Relaxed structures: amorphous Si53B32P15 oxide

A learned potential made each cell by melting and quenching, and DFT then relaxed it at 0 K.

A cell of the glass, with its volume free (B11O65P5Si18), relaxed in r2SCAN+rVV10:
99
Lattice="10.9215 0 0 0 10.9215 0 0 0 10.9215" pbc="T T T"
O 3.752 0.379 0.197
O 2.955 3.572 0.245
O 7.846 9.315 0.281
B 5.041 1.32 0.449
O 10.396 8.695 0.418
O 1.281 6.915 0.542
O 6.092 0.377 0.656
O 0.039 2.414 0.671
O 5.389 4.67 0.718
B 6.718 4.853 0.725
O 5.408 8.68 0.706
O 9.661 0.193 0.819
O 9.622 6.254 0.815
Si 6.511 9.822 1.032
Si 10.767 7.321 1.173
O 1.465 0.175 1.27
Si 0.042 0.965 1.334
Si 4.224 3.674 1.252
O 4.734 2.189 1.552
O 7.535 4.414 1.749
O 3.638 4.492 2.533
O 6.772 9.742 2.635
O 0.065 7.491 2.771
O 10.624 1.078 2.952
O 8.457 2.443 3.083
Si 8.357 4.124 3.059
O 9.933 4.535 3.165
O 1.956 6.143 3.253
O 1.502 3.741 3.519
B 5.954 10.148 3.64
P 2.692 4.799 3.705
B 1.042 7.1 3.667
O 5.727 0.582 3.799
P 9.515 1.631 3.844
O 3.518 1.828 4.229
Si 0.079 3.981 4.271
O 7.632 4.712 4.345
O 8.745 0.534 4.538
O 5.43 9.202 4.482
P 4.788 1.387 4.778
O 10.261 2.563 4.812
O 1.105 7.69 4.889
O 3.35 4.852 4.994
O 5.728 2.537 5.306
O 6.751 7.017 5.255
O 10.026 9.384 5.274
O 0.305 4.929 5.506
Si 7.174 5.516 5.673
Si 6.277 8.505 5.663
Si 8.871 10.361 5.791
O 7.514 9.532 5.929
O 4.678 0.388 5.969
Si 0.161 8.387 6.005
O 5.998 4.646 6.344
B 5.869 3.298 6.477
O 8.361 5.579 6.744
O 1.246 0.762 6.811
O 1.246 3.152 6.834
B 0.795 4.502 6.833
O 10.279 7.324 6.882
O 9.148 0.398 7.039
O 5.433 8.404 7.017
O 0.983 9.306 7.016
B 1.881 1.997 7.059
O 1.938 5.532 7.138
B 1.711 10.437 7.17
Si 4.017 0.514 7.456
O 3.204 1.933 7.507
Si 9.657 6.023 7.592
O 2.988 10.213 7.635
O 6.011 2.733 7.699
O 10.665 4.788 7.759
O 4.06 6.679 7.787
B 4.933 7.743 8.072
P 2.743 6.047 8.267
O 5.261 0.332 8.443
Si 9.129 0.731 8.626
Si 6.113 1.642 8.902
O 10.171 1.891 9.035
O 1.981 7.193 9.009
O 7.663 1.235 9.077
O 9.212 6.46 9.099
O 3.14 4.949 9.279
O 5.329 8.117 9.314
O 9.479 10.222 9.322
O 1.156 3.702 9.64
O 1.6 0.639 9.74
B 2.395 4.027 10.047
Si 10.69 3.003 10.086
O 5.362 2.159 10.216
O 9.511 4.086 10.277
Si 8.937 5.581 10.423
O 7.322 5.52 10.621
Si 2.315 7.721 10.55
B 4.884 7.987 10.607
O 2.298 9.327 10.673
P 2.326 10.914 10.843
O 3.792 7.2 10.883
Si 9.33 9.797 10.87

A cell of the glass, with its volume free (B11O65P5Si18), relaxed in r2SCAN+rVV10:
99
Lattice="11.1092 0 0 0 11.1092 0 0 0 11.1092" pbc="T T T"
O 3.516 4.91 0.266
O 7.261 7.011 0.311
O 8.707 8.991 0.253
O 4.964 6.618 0.481
Si 8.915 10.585 0.574
O 7.706 2.658 0.726
O 1.95 6.615 0.754
B 6.048 7.372 0.814
O 0.581 8.819 0.803
Si 3.24 3.115 0.909
P 8.647 7.56 0.865
O 10.794 4.615 1.13
Si 6.718 1.44 1.162
B 2.967 5.874 1.243
O 7.591 0.081 1.299
O 1.795 3.609 1.468
O 10.191 10.771 1.545
O 5.901 8.438 1.637
O 3.087 1.513 1.703
O 4.636 3.41 1.707
O 4.119 10.347 1.722
B 0.755 4.353 1.907
Si 0.273 9.795 2.064
O 1.665 10.696 2.089
P 3.033 0.161 2.328
O 8.823 7.438 2.299
O 3.376 5.764 2.5
O 6.007 1.76 2.621
Si 4.71 9.018 2.551
B 4.977 2.664 2.801
O 3.431 8.108 2.81
O 0.724 4.834 3.215
O 11.052 8.964 3.37
B 3.389 6.843 3.505
O 3.374 0.229 3.831
O 4.254 2.808 3.954
O 5.275 9.563 3.966
O 2.034 6.786 4.212
O 4.505 6.621 4.39
O 0.39 11.027 4.399
P 1.385 5.449 4.467
O 1.613 2.227 4.637
Si 4.486 10.633 4.891
Si 3.003 2.973 4.968
O 2.494 4.538 5.018
Si 10.873 9.448 4.98
O 10.161 7.929 5.336
O 5.515 0.582 5.44
Si 0.674 1.125 5.4
O 0.246 5.541 5.481
B 5.142 6.838 5.547
O 7.841 0.991 5.566
O 6.369 6.148 5.742
B 6.575 1.365 5.807
O 9.668 10.249 5.839
O 1.094 9.137 5.946
O 10.371 1.704 5.972
Si 10.261 6.612 6.146
O 3.562 10.104 6.066
O 8.803 5.837 6.169
Si 9.208 0.595 6.337
O 3.556 2.541 6.407
O 6.271 2.533 6.455
O 4.693 7.681 6.532
O 1.519 0.552 6.676
Si 2.069 10.133 6.721
P 7.5 6.414 6.813
Si 4.894 2.756 7.284
O 7.561 7.789 7.302
O 10.702 6.693 7.722
O 4.833 4.287 7.755
O 8.931 0.604 7.939
B 4.859 7.819 7.882
O 7.209 5.362 7.98
O 1.979 5.876 8.167
O 2.181 9.709 8.274
O 4.942 1.753 8.545
O 4.672 9.013 8.532
Si 5.715 5.276 8.639
P 0.705 6.291 8.736
O 5.077 6.74 8.696
B 8.79 0.996 9.22
Si 3.398 9.611 9.32
O 8.303 2.25 9.519
O 0.033 5.188 9.652
O 0.752 7.538 9.676
Si 4.435 1.366 10.02
O 3.723 11.045 9.954
O 5.646 4.752 10.19
O 9.16 0.164 10.252
O 3.392 2.507 10.527
B 8.274 3.027 10.648
O 8.834 4.269 10.566
O 2.928 8.683 10.571
Si 10.093 5.174 10.903
B 4.79 5.388 11.025
Si 1.572 7.944 11.025
O 5.647 1.251 11.08
O 9.633 6.725 11.092

A cell of the glass, with its volume free (B11O65P5Si18), relaxed in r2SCAN+rVV10:
99
Lattice="11.2021 0 0 0 11.2021 0 0 0 11.2021" pbc="T T T"
O 3.427 5.786 0.096
O 8.203 10.223 0.172
O 7.051 5.687 0.254
O 9.628 5.401 0.464
O 10.381 1.271 0.579
Si 5.199 0.167 0.771
O 8.014 3.296 0.807
O 4.794 7.897 0.782
O 3.994 1.282 0.936
O 6.557 0.935 1.148
Si 8.19 4.877 1.054
O 1.058 5.132 1.115
O 0.11 7.52 1.226
Si 10.888 5.972 1.287
Si 2.639 5.2 1.384
O 5.678 3.261 1.552
O 3.026 3.646 1.586
Si 7.105 2.326 1.798
Si 4.23 2.633 1.794
O 4.87 10.226 1.852
P 10.067 1.519 2.065
Si 5.114 8.657 2.16
O 8.611 1.6 2.369
B 0.644 8.03 2.449
O 2.081 8.427 2.421
O 10.817 2.806 2.492
O 8.764 7.463 2.52
O 8.018 5.163 2.624
O 6.612 8.397 2.611
O 3.146 6.022 2.734
B 7.956 8.53 2.689
O 10.587 0.305 2.835
O 10.339 5.684 2.868
O 8.485 9.773 2.998
O 11.092 9.019 3.057
B 8.821 6.197 3.19
B 0.644 3.145 3.43
P 2.735 7.405 3.416
O 4.202 8.078 3.367
Si 9.996 10.058 3.448
O 4.253 2.257 3.453
O 1.016 6.853 3.478
O 6.759 2.358 3.57
O 0.962 4.389 3.744
B 0.221 5.645 3.891
O 1.268 2.037 3.979
P 5.475 2.515 4.346
O 8.687 6.303 4.592
O 5.342 3.924 4.989
O 2.74 7.442 5.019
B 0.774 1.493 5.114
O 10.015 10.253 5.059
O 10.929 5.731 5.225
O 1.106 0.242 5.529
O 5.422 1.486 5.512
B 9.636 6.015 5.509
O 0.974 8.882 5.804
O 11.077 2.237 5.901
B 2.098 8.148 6.029
Si 0.116 10.234 6.007
O 1.681 3.646 6.479
Si 5.516 4.497 6.557
O 6.498 5.734 6.565
B 0.448 3.106 6.766
O 9.223 5.99 6.825
Si 5.22 1.827 7.136
O 4.02 4.771 7.161
O 2.648 8.1 7.281
O 3.666 2.198 7.393
O 6.091 3.184 7.352
Si 7.77 6.384 7.366
O 7.581 8 7.392
Si 2.912 3.633 7.516
O 10.749 10.425 7.507
O 11.094 3.284 8.018
O 5.636 0.612 8.054
B 7.04 9.016 8.093
O 5.711 9.236 8.196
O 3.461 10.308 8.546
Si 2.633 8.906 8.691
O 7.836 9.893 8.847
O 7.703 5.811 8.875
Si 5.018 10.554 8.878
O 2.191 3.688 8.992
Si 11.063 10.222 9.071
O 1.191 9.37 9.208
P 0.634 3.884 9.284
O 0.286 5.247 9.617
O 11.188 0.517 9.707
O 5.47 6.763 9.775
O 3.22 7.975 9.845
O 9.966 9.281 9.832
Si 7.031 6.549 10.133
P 8.455 9.391 10.213
O 7.886 7.942 10.348
O 0.31 2.804 10.389
O 5.234 10.775 10.456
B 11.037 1.525 10.588
Si 4.205 7.089 10.741

A cell of the glass, with its volume free (B11O65P5Si18), relaxed in r2SCAN+rVV10:
99
Lattice="11.2822 0 0 0 11.2822 0 0 0 11.2822" pbc="T T T"
O 3.791 2.484 0.025
O 7.28 10.177 0.245
O 9.218 8.457 0.31
O 4.874 4.865 0.376
O 9.203 1.417 0.56
O 6.179 1.689 0.623
Si 3.521 3.976 0.558
O 9.391 3.944 0.818
Si 6.329 5.347 0.864
P 8.325 9.511 1.009
O 2.672 8.07 1.137
O 6.33 6.894 1.311
O 9.441 10.496 1.621
P 9.21 0.735 2.015
O 3.111 3.891 2.117
O 6.796 4.489 2.145
Si 6.18 1.198 2.152
B 2.504 7.217 2.172
O 7.821 8.782 2.301
O 5.065 0.057 2.393
O 7.725 0.745 2.475
O 3.522 6.411 2.577
Si 6.48 7.864 2.573
O 1.279 7.15 2.759
O 5.19 8.808 2.798
O 10.183 1.29 2.925
O 5.846 2.34 3.228
Si 3.43 4.949 3.293
Si 6.22 3.884 3.518
Si 4.734 10.197 3.479
B 0.48 7.74 3.664
O 3.116 10.127 3.815
O 10.526 7.205 3.861
O 4.854 4.618 3.965
O 6.706 7.071 3.952
O 0.929 8.889 4.341
O 2.286 4.94 4.395
O 7.316 3.964 4.662
O 9.025 5.587 4.696
O 5.583 10.535 4.824
B 9.861 6.632 4.913
P 2.32 9.329 4.937
B 8.39 4.532 5.287
B 6.375 7.304 5.265
O 8.331 10.583 5.27
O 3.117 8.224 5.474
Si 6.827 10.06 5.752
O 5.767 6.307 5.943
O 6.705 8.464 5.897
O 1.863 10.435 5.935
Si 2.053 5.022 5.979
O 0.694 5.855 6.154
O 10.047 7.147 6.186
O 1.881 3.514 6.505
O 8.77 3.921 6.45
O 8.839 1.583 6.777
B 8.122 2.747 6.823
O 3.286 5.693 6.766
B 11.219 6.801 6.778
Si 8.571 11.277 6.769
O 6.809 2.71 7.188
Si 4.793 6.036 7.19
O 7.016 10.831 7.202
O 4.169 2.519 7.502
Si 1.911 10.889 7.512
O 1.837 1.202 7.599
O 9.776 10.595 7.575
Si 2.548 2.641 7.678
O 0.329 7.415 7.922
O 5.398 4.802 8.014
Si 5.549 3.2 8.051
O 3.354 10.433 8.066
O 4.734 7.338 8.157
O 0.702 10.233 8.359
B 10.628 10.081 8.502
O 2.27 3.335 9.103
O 5.471 9.398 9.211
O 0.84 5.236 9.28
Si 0.681 6.843 9.388
P 5.556 7.854 9.391
Si 4.203 10.395 9.435
O 5.817 2.826 9.597
O 6.895 7.321 9.555
O 10.107 9.479 9.625
B 1.777 4.383 9.809
O 4.754 0.517 9.904
O 2.033 7.523 9.915
O 8.859 3.187 10.103
O 10.723 7.253 10.347
B 10.026 8.416 10.458
O 4.567 7.542 10.586
O 3.244 9.781 10.586
Si 5.14 1.855 10.679
O 0.031 2.539 10.89
Si 3.099 8.207 10.894
B 8.459 4.17 11.047
O 2.327 4.703 11.025
O 7.436 5.006 11.003
P 9.914 2.699 11.227

A cell of the glass, with its volume free (B11O65P5Si18), relaxed in r2SCAN+rVV10:
99
Lattice="11.2383 0 0 0 11.2383 0 0 0 11.2383" pbc="T T T"
O 9.322 11.05 0.183
O 4.731 7.486 0.264
O 4.857 4.832 0.608
P 10.773 0.05 0.659
B 9.922 5.028 0.727
O 4.653 9.798 0.707
O 7.203 1.154 0.826
Si 3.612 11.037 0.764
O 11.015 5.824 0.908
Si 1.297 5.23 1.014
B 4.468 8.498 1.099
O 11.164 9.909 1.303
O 4.297 1.12 1.379
O 8.927 5.031 1.671
O 2.325 6.226 1.775
O 2.404 10.609 1.751
O 10.697 1.025 1.919
B 5.07 4.567 1.916
O 1.173 3.959 2.015
P 7.582 1.27 2.351
O 3.975 8.236 2.361
Si 1.142 9.876 2.413
O 8.481 2.558 2.453
O 4.416 3.511 2.541
O 5.945 5.321 2.638
Si 4.673 1.931 2.695
Si 2.682 7.392 2.806
O 8.141 0.062 2.926
O 1.406 8.383 2.896
O 6.259 1.76 3.028
Si 8.888 4.062 2.953
Si 11.172 0.943 3.499
Si 0.715 3.711 3.534
O 10.349 4.026 3.667
O 0.654 10.749 3.687
O 0.976 2.142 3.79
B 6.538 5.193 3.868
O 3.863 1.322 3.962
O 7.776 4.626 3.974
O 2.964 6.792 4.274
O 10.035 1.138 4.617
O 1.614 4.539 4.607
O 5.909 5.656 4.976
B 3.904 0.855 5.216
Si 2.431 5.72 5.333
O 2.785 0.563 5.936
B 9.982 0.571 5.852
O 5.152 0.714 5.875
O 9.286 10.645 5.977
O 7.957 3.18 6.339
O 3.673 5.3 6.274
O 1.302 6.504 6.268
Si 5.294 5.427 6.445
O 8.922 5.692 6.407
O 9.135 8.332 6.482
O 10.598 3.676 6.656
O 10.603 1.087 6.943
B 6.749 3.035 6.947
Si 9.086 4.18 6.946
O 5.766 3.951 6.994
P 9.086 9.74 7.244
Si 9.221 6.971 7.347
P 5.332 0.857 7.429
O 1.614 2.389 7.386
O 5.793 6.608 7.418
Si 2.544 1.087 7.465
Si 0.011 2.449 7.519
O 6.542 1.789 7.582
O 7.613 10.001 7.588
P 1.014 6.682 7.764
O 4.062 1.589 7.925
O 10.73 6.734 7.95
O 1.584 8.053 8.202
O 5.487 10.811 8.166
O 10.054 9.803 8.335
O 2.015 11.171 8.427
O 8.79 4.124 8.549
O 1.592 5.54 8.554
O 8.189 7.042 8.554
Si 6.579 7.181 8.754
B 6.722 10.02 8.76
O 10.865 2.65 9.059
O 6.24 8.717 9.077
B 1.783 8.237 9.613
Si 9.491 3.2 9.703
O 3.694 5.833 9.686
B 2.291 10.741 9.707
B 2.285 5.802 9.918
O 7.206 10.824 9.858
O 8.534 1.942 10.024
O 6.246 6.152 9.958
O 1.969 9.469 10.116
O 1.815 7.143 10.379
O 3.139 0.213 10.509
Si 8.042 0.583 10.753
O 1.867 4.798 10.831
Si 4.851 6.055 10.775
O 0.442 0.547 10.868
O 9.828 4.141 10.94
